Relaxed surfaces of CuCOF5HB (P21/m)

Miller indices refer to the conventional cell with roughly a = 10.9 Å, b = 5.0 Å, c = 4.6 Å, beta = 96.0°. A slab's termination, or an adsorbate's site, needn't be the most stable one. Unless it was free, the lattice is the bulk crystal's, which may come from another functional.

A (100) slab (4 B, 4 C, 4 Cu, 20 F, 4 H and 4 O atoms), relaxed in r2SCAN+rVV10+U:
40
Lattice="4.552 0 0 0 4.9811 0 0 0 35.337" pbc="T T F"
O 1.245 3.736 6.999
C 1.891 3.736 7.929
Cu 2.864 3.736 9.428
F 4.528 0.098 9.639
F 4.528 2.393 9.639
F 1.908 1.245 10.002
B 0.541 1.245 10.225
F 2.484 3.736 11.422
F 0.264 1.245 11.604
H 3.219 3.736 12.056
H 1.39 1.245 12.554
F 4.343 3.736 13.004
F 2.128 1.245 13.185
B 4.084 3.736 14.387
F 2.72 3.736 14.629
F 0.104 2.587 14.962
F 0.104 4.885 14.962
Cu 1.758 1.245 15.184
C 2.762 1.245 16.661
O 3.42 1.245 17.583
O 0.704 3.736 17.754
C 1.362 3.736 18.676
Cu 2.366 3.736 20.153
F 4.02 0.096 20.375
F 4.02 2.394 20.375
F 1.403 1.245 20.708
B 0.04 1.245 20.95
F 1.996 3.736 22.152
F 4.333 1.245 22.333
H 2.734 3.736 22.783
H 0.905 1.245 23.281
F 3.86 3.736 23.733
F 1.639 1.245 23.915
B 3.583 3.736 25.113
F 2.216 3.736 25.335
F 4.148 2.589 25.698
F 4.148 4.883 25.698
Cu 1.26 1.245 25.909
C 2.233 1.245 27.408
O 2.879 1.245 28.338

A (40-1) slab (10 B, 10 C, 10 Cu, 50 F, 10 H and 10 O atoms), relaxed in r2SCAN+rVV10+U:
100
Lattice="4.9811 0 0 0 20.7383 0 0 0 29.4085" pbc="T T F"
F 3.736 15.095 7.228
O 1.245 0.513 7.27
C 1.245 20.18 7.635
F 2.59 17.015 7.686
F 4.881 17.015 7.686
B 3.736 16.244 7.94
Cu 1.245 18.506 8.256
F 3.736 15.926 9.357
F 3.736 19.065 9.41
O 1.245 4.352 9.545
H 3.736 14.578 9.589
F 3.736 13.592 9.752
C 1.245 3.311 9.988
F 2.589 0.164 10.106
F 4.883 0.164 10.106
F 1.245 17.864 10.252
B 3.736 20.112 10.301
H 1.245 16.926 10.434
Cu 1.245 1.689 10.739
F 1.245 15.407 10.784
Cu 3.736 12.744 11.525
F 3.736 19.636 11.635
F 3.736 2.223 11.769
O 1.245 8.224 11.803
H 3.736 18.217 11.876
C 3.736 11.061 12.093
B 1.245 14.951 12.097
F 3.736 17.261 12.079
C 1.245 7.198 12.282
F 0.104 14.138 12.313
F 2.387 14.138 12.313
F 2.589 4.068 12.447
F 4.883 4.068 12.447
O 3.736 10.003 12.495
F 1.245 0.987 12.661
B 3.736 3.28 12.658
H 1.245 0.036 12.83
F 1.245 15.982 13.01
Cu 1.245 5.603 13.084
F 1.245 19.304 13.118
F 3.736 2.813 13.986
Cu 3.736 16.6 13.982
F 3.736 6.151 14.084
H 3.736 1.366 14.228
O 1.245 12.16 14.249
F 3.736 0.411 14.405
B 1.245 18.873 14.452
F 2.59 8.01 14.722
F 4.882 8.01 14.722
C 1.245 11.119 14.697
C 3.736 14.975 14.711
F 0.099 18.084 14.687
F 2.391 18.084 14.687
F 1.245 4.944 15.003
B 3.736 7.221 14.957
H 1.245 3.989 15.18
O 3.736 13.934 15.16
F 1.245 19.943 15.324
F 1.245 2.542 15.422
Cu 1.245 9.494 15.426
F 3.736 6.79 16.29
Cu 3.736 20.491 16.325
F 3.736 10.112 16.398
H 3.736 5.319 16.579
F 3.736 4.369 16.747
B 1.245 2.076 16.75
O 1.245 16.091 16.914
F 0.098 1.287 16.961
F 2.392 1.287 16.961
F 2.594 11.956 17.095
F 4.877 11.956 17.095
C 3.736 18.896 17.126
F 1.245 8.833 17.33
B 3.736 11.143 17.312
C 1.245 15.033 17.315
H 1.245 7.877 17.533
F 1.245 3.132 17.64
O 3.736 17.87 17.606
F 1.245 6.458 17.774
Cu 1.245 13.349 17.884
F 3.736 10.687 18.625
Cu 3.736 3.666 18.67
H 3.736 9.168 18.974
B 1.245 5.982 19.108
F 3.736 8.23 19.156
F 0.098 5.191 19.302
F 2.392 5.191 19.302
C 3.736 2.045 19.42
F 1.245 12.502 19.657
H 1.245 11.516 19.82
O 3.736 1.003 19.864
F 1.245 7.029 19.998
F 1.245 10.168 20.052
Cu 3.736 7.588 21.153
B 1.245 9.85 21.468
F 0.1 9.078 21.722
F 2.391 9.078 21.722
C 3.736 5.914 21.773
O 3.736 4.842 22.138
F 1.245 10.999 22.181
